Relaxed structures: Pm-3m Ti3InN(100) on Fd-3m C(100)

2 cells of Ti3InN(100) on 5 of C(100), with [01-1] along [01-3]; the film is strained by −4.8% and −4.8% in the plane and +5.8% along its normal. The learned potential PET-MAD placed the film on the substrate, for up to three pairs of terminations. DFT then relaxed up to 6 Å on each side of the interface, with the rest of the substrate held and the rest of the film rigid, and the same atoms of each slab alone.

The strained slab of Pm-3m Ti3InN(100) alone (6 In, 6 N and 18 Ti atoms), relaxed in r2SCAN+rVV10:
30
Lattice="2.5165 5.0329 0 -5.0329 2.5165 0 0 0 25.6" pbc="T T F"
N -4.332 2.552 7.158
N -0.557 3.811 7.158
Ti 0.072 1.923 7.389
Ti -2.445 3.181 7.389
Ti 1.33 4.44 7.389
Ti -1.186 5.698 7.389
In -1.815 1.294 9.516
Ti -4.331 2.553 9.509
Ti -0.557 3.811 9.509
In -3.073 5.069 9.516
Ti 0.073 1.924 11.724
N -4.332 2.553 11.725
Ti -2.444 3.182 11.724
N -0.557 3.811 11.725
Ti 1.33 4.44 11.724
Ti -1.185 5.699 11.724
In -1.814 1.295 13.919
Ti -4.33 2.552 13.926
Ti -0.555 3.81 13.926
In -3.072 5.07 13.919
N -4.333 2.552 16.054
N -0.558 3.81 16.054
Ti 0.072 1.923 16.158
Ti -2.446 3.181 16.16
Ti 1.329 4.439 16.16
Ti -1.186 5.698 16.158
Ti -4.333 2.553 18.18
Ti -0.558 3.811 18.18
In -1.817 1.292 18.453
In -3.075 5.067 18.453
